Relaxed structures from a DFT study of an O vacancy near the interface of amorphous Al2O3 on amorphous InGa3Zn2O8

They can include metastable forms and reference structures, such as a clean host or a free molecule. Learned potentials proposed many of the starting structures, and made any amorphous part.

A periodic cell (Al52Ga30In10O157Zn20), relaxed in r2SCAN:
269
Lattice="11 0 0 0 11 0 0 0 25.3497" pbc="T T T"
Ga 8.368 3.895 0.237
O 7.857 9.372 0.236
O 0.266 9.896 0.29
In 2.509 3.894 0.453
Zn 7.553 0.328 0.744
Zn 3.594 0.66 0.681
O 5.611 7.183 0.758
Ga 9.572 9.082 0.936
Ga 5.534 5.221 0.983
Ga 3.429 7.336 1.01
O 5.769 3.167 1.233
O 8.942 5.44 1.202
O 3.677 5.465 1.165
O 1.506 7.72 1.198
In 10.979 6.177 1.263
O 9 2.797 1.598
O 2.987 2.271 1.688
Zn 10.935 2.856 1.701
O 3.27 10.095 1.739
O 0.355 0.971 1.778
Zn 1.419 9.694 1.916
O 6.229 0.313 2.191
O 8.962 10.546 2.164
O 0.81 4.441 2.326
O 9.844 7.782 2.321
Ga 5.999 2.059 2.651
O 5.986 5.481 2.827
Zn 8.298 6.394 2.813
O 3.918 7.818 2.793
O 7.233 7.975 3.145
Ga 10.278 0.37 3.177
Zn 8.66 3.667 3.243
Ga 5.598 7.254 3.355
Ga 2.802 1.982 3.465
Ga 3.828 9.84 3.459
In 7.251 9.993 3.492
O 0.356 9.81 3.611
O 0.93 6.697 3.842
O 7.303 2.415 3.888
O 4.623 2.481 3.921
Zn 4.776 4.511 3.926
Ga 10.69 8.051 3.957
O 2.839 0.317 4.149
Ga 1.293 4.793 4.083
O 9.997 1.813 4.346
O 8.675 5.187 4.335
Zn 2.767 7.116 4.31
O 5.377 9.751 4.442
O 1.755 2.931 4.594
O 3.113 5.203 4.661
O 8.592 10.645 4.979
O 2.896 8.887 5.059
Ga 8.249 1.498 5.201
O 5.135 7.198 5.19
Zn 1.585 10.359 5.169
O 9.907 7.871 5.573
Ga 5.332 2.383 5.694
O 5.831 4.172 5.667
O 0.533 4.714 5.825
Zn 10.545 3.054 5.866
Ga 4.545 8.813 5.989
O 6.578 1.101 6.077
In 7.749 4.944 6.24
Zn 4.728 5.803 6.396
O 8.662 2.824 6.523
In 2.384 3.73 6.572
Zn 10.731 6.332 6.614
O 0.335 10.155 6.559
In 9.118 9.465 6.677
O 3.937 2.293 6.883
O 4.49 10.372 7.077
O 7.139 9.205 7.334
Ga 6.249 10.801 7.359
O 0.754 2.506 7.489
O 9.195 5.648 7.487
O 1.346 7.076 7.46
O 6.275 5.953 7.622
Zn 0.183 0.672 7.666
O 3.586 5.02 7.732
O 4.202 7.952 7.809
Ga 0.899 8.771 7.782
O 9.197 0.347 8.13
In 8.003 2.196 8.542
O 10.147 8.763 8.454
O 2.08 9.827 8.642
O 6.108 1.101 8.707
Ga 4.177 1.625 8.652
Zn 2.851 6.601 8.695
Ga 3.898 9.595 8.749
In 6.205 7.736 8.784
Ga 5.419 4.738 8.925
O 7.126 3.99 9.1
Ga 0.371 2.844 9.317
Zn 8.763 5.145 9.284
O 9.623 3.239 9.593
O 4.505 3.23 9.651
O 5.501 9.57 9.71
O 0.318 0.952 9.771
O 1.648 4.052 9.826
Zn 2.317 0.414 9.907
O 4.866 6.242 9.945
Ga 9.537 7.893 9.927
Ga 9.647 0.012 9.979
O 7.826 7.243 9.959
O 10.109 6.23 10.393
Zn 6.27 0.195 10.548
O 8.189 1.019 10.585
O 2.127 7.009 10.586
Ga 3.124 3.412 10.819
O 9.795 9.466 11.006
O 2.959 9.899 11.102
In 0.797 5.459 11.231
O 2.474 1.809 11.485
In 9.157 2.649 11.697
Ga 4.427 6.428 11.734
Zn 7.84 6.32 11.753
Ga 2.2 8.421 11.827
O 5.325 1.009 12.039
O 0.02 3.563 12.046
O 3.513 4.745 12.047
O 8.187 4.48 12.149
Zn 3.644 0.18 12.401
O 6.075 6.955 12.386
Ga 1.072 1.514 12.718
O 10.284 1.046 12.762
O 3.498 7.58 12.923
Ga 9.87 9.11 12.865
O 8.516 7.844 12.973
O 0.651 8.353 12.961
O 0.697 5.661 13.315
O 1.982 0.016 13.432
Ga 6.191 1.848 13.387
Ga 6.755 8.272 13.529
O 8.039 2.114 13.616
O 5.993 3.663 13.657
Zn 4.129 4.151 13.744
Al 0.183 4.064 13.838
Al 7.825 4.099 13.834
O 6.613 10.066 13.772
O 1.367 2.744 14.008
Al 0.748 7.104 14.263
O 9.738 10.041 14.444
Ga 9.46 0.953 14.564
O 9.547 4.032 14.572
O 7.508 5.624 14.781
Al 3.775 7.545 14.763
O 4.226 5.74 14.969
O 5.542 1.374 15.112
O 5.791 7.644 15.078
O 3.426 9.33 15.084
Al 2.057 10.492 15.096
O 2.138 6.862 15.26
O 10.372 7.312 15.313
Al 6.508 10.863 15.313
O 3.33 3.456 15.484
Al 5.89 5.823 15.615
Al 8.81 6.514 15.697
Al 1.529 2.522 15.784
O 0.867 4.311 15.809
Al 2.563 5.166 15.827
O 8.1 0.391 15.911
O 10.572 1.919 15.865
O 2.354 0.965 16.014
Al 9.997 9.02 15.961
O 0.741 9.675 16.014
Al 4.836 2.722 16.145
O 8.308 8.23 16.08
Al 9.861 3.583 16.36
O 5.86 4.156 16.462
O 5.792 9.825 16.517
Al 6.639 8.234 16.736
Al 4.126 9.374 16.73
O 8.162 2.9 16.944
O 9.058 5.21 16.91
O 4.139 7.666 17.031
O 6.743 6.395 17.171
Al 7.382 4.456 17.348
Al 8.059 1.237 17.47
O 4.408 1.978 17.649
O 2.659 5.322 17.579
O 2.986 10.223 17.647
O 1.647 2.593 17.739
Al 1.236 9.651 17.746
Al 2.787 1.052 17.895
Al 2.956 6.992 18.141
O 10.279 9.148 18.073
O 10.427 3.497 18.171
O 1.497 7.984 18.218
O 6.633 0.644 18.329
Al 1.3 4.356 18.341
O 9.461 0.843 18.477
Al 0.028 1.826 18.512
O 6.95 8.564 18.463
O 1.003 0.237 18.562
O 0.228 5.754 18.581
Al 9.566 5.083 18.939
Al 7.349 6.858 18.928
Al 10.856 7.462 18.94
O 7.612 4.809 19.073
O 9.099 6.894 19.07
Al 5.236 1.591 19.205
Al 9.551 10.269 19.333
Al 6.477 10.09 19.377
O 3.498 0.971 19.657
O 4.828 9.374 19.661
O 3.549 6.809 19.774
O 6.063 2.94 20.133
O 1.983 4.256 20.066
O 6.058 6.462 20.088
O 0.576 1.919 20.229
O 8.058 10.1 20.228
Al 1.089 0.17 20.464
Al 6.242 4.725 20.532
O 5.806 0.491 20.622
Al 5.002 7.85 20.643
O 2.214 9.767 20.591
O 9.88 4.72 20.665
O 0.288 7.525 20.664
Al 3.89 10.512 20.67
Al 3.032 5.51 20.826
O 10.544 10.335 20.757
Al 1.394 3.045 21.249
O 4.46 4.62 21.402
Al 6.657 1.844 21.491
Al 0.126 5.857 21.525
Al 1.827 8.17 21.533
O 6.344 8.589 21.629
O 1.88 6.256 21.928
O 3.684 8.188 21.894
Al 7.702 9.58 21.893
O 8.341 2.354 21.987
O 7.28 4.892 22.041
Al 8.975 4.231 22.151
O 1.099 0.426 22.264
O 2.773 2.463 22.262
O 0.479 3.976 22.4
O 4.009 10.941 22.486
Al 10.721 10.191 22.584
Al 4.213 3.412 22.681
O 9.192 9.065 22.717
O 9.857 6.053 22.752
O 7.19 0.101 22.86
O 5.708 2.479 22.856
Al 2.57 0.831 23.049
O 0.912 8.845 23.039
Al 8.52 1.353 23.472
Al 6.658 5.761 23.467
O 5.083 6.382 23.464
Al 4.289 7.902 23.497
Al 5.463 10.797 23.537
Al 9.32 7.483 23.555
O 10.031 0.48 23.877
O 9.323 3.792 23.956
Al 0.092 3.962 24.083
O 7.657 7.109 24.066
O 5.452 9.138 24.165
O 4.096 3.49 24.444
O 2.955 8.013 24.646
O 2.15 0.544 24.701
Al 5.754 2.598 24.788
Al 1.125 8.391 24.788
O 5.166 0.866 24.907
O 7.581 1.912 24.881
O 6.691 4.571 24.853
O 0.966 5.165 25.011
O 10.341 7.699 24.992
O 0.562 2.59 25.095
Al 6.646 8.191 25.09
Al 0.442 0.747 25.242

A periodic cell (Al52Ga30In10O157Zn20), relaxed in r2SCAN:
269
Lattice="11 0 0 0 11 0 0 0 25.3497" pbc="T T T"
Ga 8.357 3.894 0.24
O 7.845 9.363 0.232
O 0.257 9.89 0.285
In 2.5 3.89 0.449
Zn 7.533 0.318 0.738
Zn 3.586 0.66 0.686
O 5.599 7.177 0.762
Ga 9.56 9.077 0.937
Ga 5.522 5.218 0.992
Ga 3.411 7.33 1.021
O 5.759 3.171 1.24
O 3.664 5.46 1.171
O 8.918 5.45 1.189
O 1.489 7.712 1.204
In 10.956 6.173 1.258
O 8.992 2.807 1.604
O 2.978 2.274 1.693
Zn 10.931 2.852 1.709
O 3.263 10.089 1.736
O 0.34 0.965 1.772
Zn 1.41 9.692 1.908
O 8.946 10.541 2.149
O 6.223 0.323 2.196
O 0.778 4.452 2.343
O 9.831 7.775 2.33
Ga 6 2.068 2.66
O 5.965 5.487 2.84
Zn 8.273 6.394 2.804
O 3.897 7.815 2.806
Ga 10.252 0.368 3.169
O 7.216 7.981 3.15
Zn 8.676 3.663 3.264
Ga 5.58 7.261 3.367
Ga 2.796 1.987 3.471
Ga 3.815 9.841 3.46
In 7.241 9.999 3.498
O 0.333 9.803 3.591
O 7.293 2.429 3.908
O 4.618 2.48 3.935
Zn 4.768 4.509 3.946
O 0.926 6.704 3.891
Ga 10.668 8.046 3.971
O 2.816 0.317 4.139
Ga 1.264 4.799 4.099
O 9.992 1.837 4.307
O 8.675 5.206 4.33
Zn 2.767 7.122 4.356
O 5.365 9.775 4.443
O 1.742 2.932 4.598
O 3.1 5.194 4.69
O 8.609 10.671 4.945
O 2.896 8.903 5.081
Zn 1.542 10.336 5.12
Ga 8.262 1.516 5.211
O 5.104 7.226 5.201
O 9.94 7.93 5.62
Ga 5.352 2.381 5.703
O 5.84 4.178 5.681
Zn 10.628 2.949 5.871
O 0.52 4.692 5.852
Ga 4.558 8.861 6.006
O 6.608 1.119 6.12
In 7.773 4.939 6.241
Zn 4.757 5.82 6.404
O 8.708 2.842 6.516
In 2.419 3.782 6.559
Zn 10.723 6.327 6.604
O 0.338 10.209 6.566
In 9.126 9.559 6.701
O 3.943 2.309 6.884
O 4.522 10.415 7.099
O 7.104 9.17 7.26
Ga 6.301 10.808 7.417
O 0.876 2.449 7.463
O 9.183 5.691 7.499
O 1.347 7.07 7.466
O 6.283 5.97 7.634
Zn 1.032 0.55 7.742
O 3.61 5.048 7.746
Ga 0.877 8.759 7.737
O 4.178 8.001 7.847
O 8.945 0.274 8.12
In 8.007 2.196 8.521
O 10.164 8.82 8.485
O 2.07 9.938 8.515
O 6.085 1.133 8.736
Ga 4.2 1.658 8.653
Zn 2.864 6.622 8.71
In 6.212 7.762 8.769
Ga 3.911 9.65 8.768
Ga 5.423 4.757 8.929
O 7.125 3.99 9.087
Ga 0.362 2.799 9.255
Zn 8.761 5.136 9.279
O 9.635 3.236 9.561
O 0.327 0.919 9.718
O 4.496 3.252 9.661
O 5.535 9.611 9.7
O 1.62 4.026 9.815
Ga 9.641 10.976 9.849
Ga 9.531 7.909 9.932
Zn 2.387 0.468 10.014
O 4.861 6.259 9.954
O 7.814 7.287 9.971
O 10.068 6.232 10.405
Zn 6.332 0.215 10.562
O 8.228 1.019 10.59
O 2.061 7.015 10.559
Ga 3.105 3.435 10.817
O 9.797 9.486 10.995
O 2.97 9.869 11.054
In 0.76 5.439 11.212
O 2.488 1.824 11.514
In 9.172 2.622 11.688
Zn 7.878 6.319 11.746
Ga 4.467 6.417 11.75
Ga 2.189 8.397 11.813
O 5.334 0.985 12.048
O 0.018 3.552 12.054
O 8.201 4.467 12.138
O 3.513 4.755 12.05
Zn 3.684 0.118 12.428
O 6.107 6.93 12.407
Ga 1.085 1.506 12.739
O 10.303 1.042 12.794
Ga 9.874 9.138 12.847
O 3.514 7.588 12.9
O 8.537 7.849 12.972
O 0.656 8.363 12.96
O 0.683 5.663 13.301
Ga 6.196 1.843 13.39
O 2.012 10.997 13.421
Ga 6.78 8.262 13.537
O 8.043 2.108 13.618
O 5.995 3.659 13.645
Zn 4.129 4.139 13.743
Al 0.183 4.063 13.839
Al 7.833 4.093 13.824
O 6.612 10.056 13.776
O 1.374 2.747 14.014
Al 0.742 7.103 14.252
O 9.736 10.037 14.446
Ga 9.464 0.951 14.574
O 9.55 4.027 14.577
Al 3.781 7.541 14.749
O 7.513 5.617 14.778
O 4.23 5.738 14.959
O 5.543 1.369 15.112
O 5.794 7.639 15.078
O 3.435 9.325 15.079
Al 2.064 10.483 15.096
O 2.142 6.859 15.238
O 10.377 7.305 15.317
Al 6.511 10.857 15.316
O 3.334 3.455 15.487
Al 5.894 5.818 15.609
Al 8.814 6.506 15.696
Al 1.53 2.523 15.79
O 0.871 4.314 15.808
Al 2.566 5.167 15.823
O 8.101 0.387 15.915
O 10.577 1.918 15.877
O 2.353 0.962 16.007
Al 9.997 9.012 15.955
O 0.743 9.669 16.009
Al 4.837 2.717 16.146
O 8.309 8.222 16.077
Al 9.858 3.58 16.364
O 5.862 4.151 16.457
O 5.794 9.819 16.519
Al 6.641 8.227 16.737
Al 4.128 9.366 16.729
O 9.057 5.205 16.913
O 8.161 2.895 16.95
O 4.139 7.66 17.033
O 6.742 6.389 17.17
Al 7.38 4.453 17.349
Al 8.056 1.233 17.474
O 4.407 1.973 17.648
O 2.657 5.323 17.576
O 2.984 10.219 17.638
O 1.65 2.59 17.739
Al 1.233 9.647 17.743
Al 2.786 1.046 17.893
Al 2.956 6.989 18.143
O 10.279 9.144 18.072
O 10.429 3.494 18.173
O 1.496 7.981 18.218
O 6.631 0.639 18.332
Al 1.298 4.354 18.339
O 9.46 0.839 18.479
Al 0.027 1.822 18.509
O 6.949 8.558 18.463
O 1.003 0.234 18.559
O 0.226 5.751 18.582
Al 9.564 5.081 18.941
Al 7.346 6.852 18.93
Al 10.854 7.46 18.94
O 7.608 4.805 19.074
O 9.096 6.89 19.072
Al 5.233 1.585 19.205
Al 9.547 10.264 19.333
Al 6.473 10.083 19.379
O 3.495 0.965 19.655
O 4.823 9.369 19.66
O 3.544 6.805 19.778
O 6.058 2.934 20.134
O 1.978 4.253 20.066
O 6.053 6.458 20.089
O 0.574 1.914 20.227
O 8.055 10.097 20.229
Al 1.085 0.166 20.463
Al 6.237 4.72 20.533
O 5.8 0.485 20.624
Al 4.997 7.846 20.646
O 2.211 9.763 20.592
O 9.875 4.716 20.666
O 0.284 7.521 20.664
Al 3.887 10.508 20.672
Al 3.026 5.506 20.829
O 10.542 10.329 20.756
Al 1.388 3.042 21.248
O 4.455 4.615 21.402
Al 6.651 1.838 21.493
Al 0.12 5.854 21.527
Al 1.822 8.167 21.534
O 6.339 8.589 21.628
O 1.874 6.252 21.931
O 3.677 8.185 21.897
Al 7.696 9.579 21.894
O 8.334 2.35 21.988
O 7.273 4.888 22.042
Al 8.968 4.228 22.151
O 1.093 0.42 22.264
O 2.766 2.459 22.261
O 0.474 3.972 22.401
O 4.003 10.939 22.488
Al 10.715 10.187 22.585
Al 4.207 3.407 22.681
O 9.185 9.062 22.718
O 9.85 6.05 22.754
O 7.183 0.099 22.863
O 5.701 2.474 22.858
O 0.905 8.84 23.04
Al 2.563 0.828 23.05
Al 8.514 1.354 23.476
Al 6.646 5.754 23.468
O 5.072 6.378 23.464
Al 4.275 7.897 23.503
Al 5.455 10.794 23.541
Al 9.308 7.478 23.555
O 10.025 0.479 23.876
O 9.314 3.787 23.957
Al 0.083 3.957 24.084
O 7.645 7.103 24.064
O 5.439 9.134 24.166
O 4.088 3.485 24.444
O 2.143 0.543 24.704
O 2.943 8.006 24.653
Al 5.747 2.598 24.792
Al 1.113 8.384 24.789
O 5.161 0.863 24.912
O 7.573 1.911 24.885
O 6.676 4.563 24.853
O 0.954 5.161 25.014
O 10.328 7.694 24.994
O 0.557 2.588 25.098
Al 6.633 8.182 25.089
Al 0.433 0.744 25.242

A periodic cell (Al52Ga30In10O157Zn20), relaxed in r2SCAN:
269
Lattice="11 0 0 0 11 0 0 0 25.3497" pbc="T T T"
Ga 8.355 3.865 0.231
O 7.845 9.372 0.238
O 0.266 9.886 0.301
In 2.502 3.879 0.448
Zn 7.548 0.322 0.742
Zn 3.592 0.661 0.682
O 5.58 7.165 0.717
Ga 9.564 9.087 0.933
Ga 5.528 5.209 0.972
Ga 3.448 7.318 0.988
O 5.777 3.163 1.234
O 3.669 5.445 1.165
O 8.921 5.416 1.221
O 1.508 7.695 1.199
In 10.972 6.165 1.294
O 8.997 2.807 1.629
O 2.969 2.267 1.694
Zn 10.932 2.845 1.718
O 3.263 10.098 1.738
O 0.332 0.963 1.814
Zn 1.424 9.648 1.917
O 6.215 0.327 2.177
O 8.962 10.54 2.183
O 9.808 7.783 2.314
O 0.767 4.432 2.372
Ga 6.036 2.07 2.662
O 5.971 5.474 2.818
Zn 8.25 6.452 2.757
O 3.914 7.818 2.775
O 7.166 7.995 3.068
Ga 10.295 0.317 3.224
Zn 8.591 3.815 3.184
Ga 5.567 7.234 3.388
Ga 2.804 1.983 3.475
Ga 3.825 9.85 3.455
In 7.205 9.993 3.466
O 0.364 9.751 3.607
O 7.394 2.426 3.85
O 0.84 6.685 3.847
O 4.641 2.462 3.906
Zn 4.71 4.501 3.878
Ga 10.62 8.046 3.967
Ga 1.28 4.768 4.129
O 2.82 0.313 4.152
Zn 2.681 7.145 4.204
O 8.602 5.285 4.337
O 5.353 9.752 4.449
O 1.822 2.969 4.624
O 3.103 5.285 4.587
O 10.142 1.499 4.672
O 2.898 8.856 5.049
O 8.433 10.617 5.002
Ga 8.252 1.52 5.212
O 5.205 7.199 5.227
Zn 1.599 10.308 5.17
O 5.728 4.188 5.639
O 9.815 7.9 5.59
Ga 5.267 2.396 5.711
O 0.619 4.847 5.907
Ga 4.535 8.794 5.998
O 6.541 1.141 6.053
In 7.602 5.038 6.185
Zn 4.612 5.808 6.377
O 8.507 2.913 6.518
O 0.284 10.212 6.506
Zn 10.748 1.077 6.611
In 2.315 3.671 6.642
Zn 10.767 6.5 6.607
Zn 10.206 3.811 6.692
In 9.066 9.526 6.676
O 3.893 2.275 6.91
O 4.49 10.35 7.083
Ga 6.239 10.821 7.315
O 9.287 5.454 7.394
O 7.129 9.218 7.396
O 0.622 2.567 7.499
O 6.244 5.961 7.588
O 1.213 7.271 7.608
O 3.491 5.055 7.726
O 4.184 7.944 7.821
Ga 0.829 9 7.845
O 9.198 0.497 7.898
In 7.948 2.199 8.565
O 10.069 9.058 8.603
O 2.129 9.899 8.643
O 6.082 1.081 8.7
Ga 4.164 1.605 8.683
Zn 2.785 6.657 8.669
In 6.197 7.72 8.815
Ga 3.919 9.588 8.78
Ga 5.42 4.741 8.934
O 7.128 4.024 9.107
Zn 8.783 5.158 9.3
Ga 0.355 2.675 9.37
O 4.506 3.238 9.634
O 9.617 3.229 9.556
Ga 9.729 10.896 9.724
O 1.627 3.95 9.806
O 5.506 9.527 9.756
Zn 2.257 0.417 9.906
O 4.914 6.235 9.936
O 7.884 7.133 9.903
O 0.295 0.912 9.981
Ga 9.551 7.915 10.009
O 10.26 6.26 10.213
O 8.252 0.913 10.448
Zn 6.331 0.147 10.54
O 2.265 6.951 10.651
Ga 3.12 3.379 10.808
O 9.757 9.468 11.05
O 2.958 9.87 11.088
In 0.827 5.402 11.198
O 2.506 1.787 11.521
In 9.157 2.546 11.659
Ga 4.308 6.45 11.682
Zn 7.723 6.269 11.754
Ga 2.187 8.431 11.869
O 5.346 0.982 12
O -0.001 3.519 12.011
O 3.475 4.729 12.028
O 8.21 4.451 12.108
O 5.996 6.968 12.341
Zn 3.652 0.165 12.368
Ga 1.062 1.469 12.707
O 10.269 1.038 12.83
O 8.47 7.81 12.947
Ga 9.826 9.093 12.878
O 3.464 7.579 12.966
O 0.62 8.319 12.953
O 0.677 5.62 13.284
Ga 6.166 1.841 13.362
O 1.98 10.973 13.418
Ga 6.708 8.254 13.502
O 8.013 2.097 13.572
O 5.979 3.66 13.62
Zn 4.12 4.157 13.725
Al 0.152 4.019 13.791
Al 7.827 4.066 13.795
O 6.594 10.047 13.759
O 1.334 2.711 14.003
Al 0.734 7.059 14.241
O 9.717 10.007 14.463
Ga 9.456 0.931 14.583
O 9.537 3.991 14.559
O 7.501 5.594 14.753
Al 3.753 7.522 14.794
O 4.213 5.719 14.977
O 5.521 1.362 15.088
O 5.787 7.619 15.071
O 3.414 9.313 15.096
Al 2.047 10.469 15.088
O 2.11 6.823 15.26
O 10.36 7.279 15.291
Al 6.489 10.85 15.294
O 3.312 3.435 15.469
Al 5.886 5.795 15.596
Al 8.797 6.488 15.676
Al 1.506 2.496 15.779
O 0.846 4.28 15.829
Al 2.544 5.133 15.827
O 8.076 0.39 15.896
O 10.566 1.892 15.896
O 2.341 0.941 16.009
Al 9.997 8.981 15.959
O 0.735 9.649 16.015
Al 4.819 2.703 16.13
O 8.308 8.2 16.082
Al 9.868 3.573 16.355
O 5.857 4.128 16.444
O 5.786 9.807 16.505
Al 6.636 8.214 16.719
Al 4.119 9.363 16.733
O 8.162 2.883 16.946
O 9.051 5.192 16.896
O 4.116 7.649 17.014
O 6.732 6.37 17.158
Al 7.377 4.435 17.336
Al 8.049 1.222 17.464
O 4.402 1.96 17.64
O 2.651 5.298 17.579
O 1.64 2.569 17.742
Al 1.231 9.634 17.746
O 2.981 10.209 17.657
Al 2.779 1.037 17.891
Al 2.944 6.97 18.134
O 10.271 9.124 18.076
O 10.42 3.483 18.178
O 1.49 7.967 18.221
O 6.624 0.626 18.325
Al 1.283 4.335 18.333
O 6.934 8.543 18.45
O 9.447 0.821 18.476
Al 0.016 1.806 18.502
O 0.988 0.216 18.564
O 0.219 5.739 18.581
Al 9.558 5.066 18.938
Al 7.339 6.838 18.913
Al 10.845 7.447 18.938
O 7.604 4.791 19.064
O 9.088 6.875 19.07
Al 5.229 1.575 19.198
Al 9.542 10.248 19.331
Al 6.469 10.072 19.366
O 3.495 0.959 19.655
O 4.822 9.36 19.661
O 3.543 6.792 19.768
O 6.058 2.925 20.128
O 1.967 4.241 20.065
O 6.052 6.447 20.081
O 0.562 1.903 20.227
O 8.047 10.072 20.223
Al 1.072 0.156 20.463
Al 6.238 4.711 20.523
O 5.803 0.477 20.622
Al 4.994 7.832 20.638
O 2.202 9.757 20.594
O 9.874 4.707 20.666
O 0.276 7.514 20.664
Al 3.88 10.499 20.667
Al 3.022 5.492 20.818
O 10.529 10.32 20.761
Al 1.379 3.03 21.247
O 4.45 4.601 21.392
Al 6.651 1.833 21.485
Al 0.117 5.847 21.521
Al 1.817 8.158 21.529
O 6.331 8.569 21.638
O 1.872 6.242 21.924
O 3.672 8.179 21.886
Al 7.69 9.562 21.89
O 8.335 2.34 21.99
O 7.275 4.879 22.035
Al 8.97 4.218 22.15
O 1.084 0.411 22.267
O 2.76 2.45 22.262
O 0.47 3.957 22.409
O 3.997 10.932 22.486
Al 10.71 10.176 22.586
Al 4.205 3.397 22.674
O 9.18 9.052 22.722
O 9.853 6.043 22.756
O 7.184 0.087 22.863
O 5.702 2.465 22.854
Al 2.555 0.819 23.049
O 0.9 8.829 23.042
O 5.074 6.37 23.438
Al 8.512 1.334 23.47
Al 6.651 5.754 23.457
Al 4.284 7.893 23.485
Al 5.453 10.792 23.532
Al 9.315 7.471 23.559
O 10.021 0.463 23.89
O 9.315 3.786 23.959
Al 0.081 3.949 24.092
O 7.65 7.099 24.071
O 5.44 9.133 24.162
O 4.09 3.478 24.44
O 2.947 7.998 24.637
O 2.139 0.543 24.708
Al 5.747 2.592 24.784
O 6.682 4.559 24.843
Al 1.117 8.369 24.787
O 5.164 0.86 24.905
O 7.584 1.912 24.885
O 0.949 5.147 25.035
O 10.332 7.688 25.002
O 0.542 2.576 25.113
Al 6.635 8.188 25.084
Al 0.433 0.735 25.259
